Relaxed point defects in Te3Zn4Sb2 (P2221)

Each is one defect in a periodic cell, named by the atoms that it adds and removes. Nearby atoms may have rearranged, and its site needn't be the most stable one. Unless it was free, the lattice is the bulk crystal's, which may come from another functional.

One interstitial H atom (HSb16Te24Zn32, charge +1), loosely relaxed in r2SCAN+rVV10:
73
Lattice="-12.3092 0 0 -6.1546 0 11.8374 0 14.6291 0" pbc="T T T"
Te -1.462 0.002 0.047
Te -10.65 3.053 0.007
Te -4.489 3.051 0.005
Te -7.614 14.62 0.034
Te -10.678 11.561 0.068
Te -4.542 11.569 0.065
Sb -7.125 5.965 0.449
Sb -0.962 5.987 0.47
Zn -6.215 10.065 1.436
Zn -12.294 1.632 1.516
Zn -6.145 1.631 1.505
Zn -9.176 4.728 1.5
Zn -3.014 4.717 1.501
Zn -12.365 10.093 1.459
Zn -9.237 13.21 1.499
Zn -3.088 13.207 1.502
Sb -11.243 6.002 2.528
Sb -5.096 5.972 2.508
Te -4.684 0.004 2.986
Te -7.773 3.045 3.022
Te -1.61 3.048 3.031
Te -7.768 11.567 2.961
Te -1.66 11.562 2.96
Te -10.839 14.618 2.993
Sb -5.119 8.619 3.33
Sb -11.384 8.638 3.404
Zn -9.459 10.14 4.32
Zn -12.264 4.54 4.442
Zn -6.083 4.492 4.429
Zn -9.224 1.412 4.47
Zn -3.054 1.402 4.471
Zn -3.103 9.882 4.457
Zn -12.341 13.014 4.46
Zn -6.153 13.033 4.48
H -8.512 8.56 4.73
Sb -13.373 8.611 5.499
Sb -6.93 8.56 5.573
Te -10.658 3.049 5.912
Te -4.476 3.039 5.929
Te -7.614 0.009 5.96
Te -10.726 11.618 6.03
Te -4.521 11.58 5.965
Te -13.77 14.627 5.964
Sb -7.097 5.888 6.395
Sb -13.276 5.973 6.375
Zn -12.303 1.64 7.428
Zn -6.135 1.635 7.437
Zn -15.329 4.727 7.422
Zn -9.229 4.72 7.431
Zn -12.372 10.068 7.417
Zn -15.386 13.214 7.435
Zn -9.236 13.257 7.44
Zn -6.172 10.25 7.506
Sb -11.275 6.001 8.455
Sb -5.092 5.992 8.457
Te -10.854 0.013 8.921
Te -13.934 3.049 8.949
Te -7.774 3.06 8.942
Te -13.981 11.555 8.886
Te -7.856 11.598 8.929
Te -4.694 14.618 8.914
Sb -11.349 8.635 9.34
Sb -5.202 8.644 9.321
Zn -15.382 1.404 10.391
Zn -9.218 1.412 10.394
Zn -12.266 4.518 10.368
Zn -6.121 4.534 10.383
Zn -15.449 9.879 10.367
Zn -9.301 9.863 10.399
Zn -12.329 12.991 10.378
Zn -6.158 13.01 10.417
Sb -13.394 8.591 11.386
Sb -7.221 8.613 11.396

One interstitial H atom (HSb16Te24Zn32, charge -1), loosely relaxed in r2SCAN+rVV10:
73
Lattice="-12.3092 0 0 -6.1546 0 11.8374 0 14.6291 0" pbc="T T T"
Te -4.562 11.507 0.045
Te -10.699 11.569 0.048
Te -1.485 14.625 0.009
Sb -7.222 6.037 0.517
Sb -1.013 5.979 0.45
Zn -6.377 9.97 1.354
Zn -3.111 13.164 1.449
Zn -6.155 1.626 1.454
Zn -12.328 1.653 1.457
Zn -9.226 4.723 1.511
Zn -3.088 4.754 1.499
Zn -12.346 10.077 1.477
Zn -9.24 13.19 1.492
Sb -11.299 6.004 2.516
Sb -5.158 6.008 2.531
Te -10.865 0.012 2.92
Te -7.81 11.553 2.941
Te -1.678 11.551 2.941
Te -4.701 14.609 2.948
Te -7.776 3.032 3
Te -1.646 3.054 2.997
Sb -11.333 8.638 3.412
Sb -5.265 8.661 3.355
Zn -9.228 1.38 4.416
Zn -3.096 1.403 4.441
Zn -12.299 4.541 4.435
Zn -3.186 9.846 4.392
Zn -12.361 13.044 4.398
Zn -6.144 4.55 4.451
Zn -9.276 9.896 4.466
Zn -6.161 12.97 4.453
Sb -13.412 8.612 5.424
Sb -7.221 8.62 5.49
Te -10.667 3.013 5.854
Te -4.502 3.065 5.9
Te -10.703 11.655 5.885
Te -13.804 14.622 5.942
Te -7.618 14.615 5.926
Te -4.525 11.547 5.972
Sb -13.282 5.99 6.374
Sb -7.191 5.97 6.38
H -9.392 8.546 7.292
Zn -12.367 10.131 7.276
Zn -12.318 1.638 7.392
Zn -6.127 1.608 7.396
Zn -9.259 4.682 7.412
Zn -15.37 4.775 7.413
Zn -6.178 10.062 7.418
Zn -9.24 13.208 7.418
Zn -15.337 13.122 7.451
Sb -5.152 6.021 8.431
Sb -11.26 5.978 8.454
Sb -10.602 8.683 8.513
Te -7.768 3.023 8.905
Te -13.91 3.1 8.923
Te -13.956 11.443 8.903
Te -7.768 11.606 8.873
Te -10.868 14.622 8.884
Te -4.645 14.618 8.876
Sb -5.177 8.64 9.375
Zn -6.146 4.55 10.343
Zn -12.317 12.93 10.338
Zn -15.357 1.434 10.351
Zn -9.244 1.41 10.357
Zn -9.255 9.922 10.359
Zn -6.136 13.029 10.376
Zn -12.341 4.626 10.455
Zn -15.397 9.697 10.626
Sb -13.188 8.532 11.155
Sb -7.231 8.621 11.413
Te -16.821 3.065 11.799
Te -10.663 3.069 11.801
Te -13.775 14.599 11.827

One interstitial H atom (HSb16Te24Zn32, atomic moments summing to 0.5 μB), loosely relaxed in r2SCAN+rVV10:
73
Lattice="-12.3092 0 0 -6.1546 0 11.8374 0 14.6291 0" pbc="T T T"
Te -4.58 11.492 0.043
Te -10.708 11.584 0.048
Te -1.493 14.622 0.01
Sb -7.214 6.028 0.525
Sb -1.01 5.962 0.455
Zn -6.417 10.009 1.367
Zn -3.123 13.165 1.449
Zn -6.152 1.632 1.458
Zn -12.334 1.654 1.456
Zn -9.223 4.704 1.505
Zn -3.088 4.741 1.504
Zn -12.353 10.093 1.469
Zn -9.242 13.208 1.495
Sb -11.293 5.987 2.509
Sb -5.162 5.991 2.537
Te -10.87 0.016 2.922
Te -1.678 11.554 2.935
Te -4.702 14.608 2.947
Te -7.776 3.031 3.003
Te -1.647 3.05 2.998
Te -7.821 11.567 2.962
Sb -11.342 8.625 3.402
Sb -5.282 8.655 3.355
Zn -9.228 1.378 4.414
Zn -3.095 1.4 4.438
Zn -12.295 4.529 4.428
Zn -3.182 9.869 4.379
Zn -12.362 13.055 4.396
Zn -6.151 4.539 4.461
Zn -9.286 9.908 4.469
Zn -6.158 12.99 4.458
Sb -13.402 8.604 5.42
Sb -7.223 8.607 5.505
Te -10.667 3.008 5.85
Te -4.5 3.062 5.899
Te -10.711 11.652 5.886
Te -13.804 14.622 5.942
Te -7.619 14.62 5.928
Te -4.519 11.551 5.964
Sb -13.283 5.975 6.366
Sb -7.194 5.953 6.398
H -9.356 8.529 7.29
Zn -12.368 10.144 7.284
Zn -12.317 1.639 7.39
Zn -6.128 1.615 7.396
Zn -9.27 4.661 7.419
Zn -15.365 4.758 7.409
Zn -6.169 10.092 7.419
Zn -9.244 13.215 7.413
Zn -15.34 13.131 7.451
Sb -11.273 5.965 8.444
Sb -5.146 6 8.43
Sb -10.616 8.664 8.526
Te -7.771 3.02 8.907
Te -13.906 3.097 8.925
Te -13.947 11.454 8.906
Te -7.772 11.605 8.871
Te -10.868 14.622 8.882
Te -4.647 14.619 8.874
Sb -5.149 8.631 9.373
Zn -15.355 1.429 10.349
Zn -6.147 4.537 10.346
Zn -12.315 12.954 10.341
Zn -9.245 1.409 10.355
Zn -9.248 9.935 10.359
Zn -6.146 13.044 10.367
Zn -12.34 4.615 10.455
Zn -15.367 9.779 10.632
Sb -13.161 8.528 11.148
Sb -7.205 8.602 11.391
Te -16.819 3.057 11.797
Te -10.662 3.07 11.8
Te -13.772 14.604 11.832
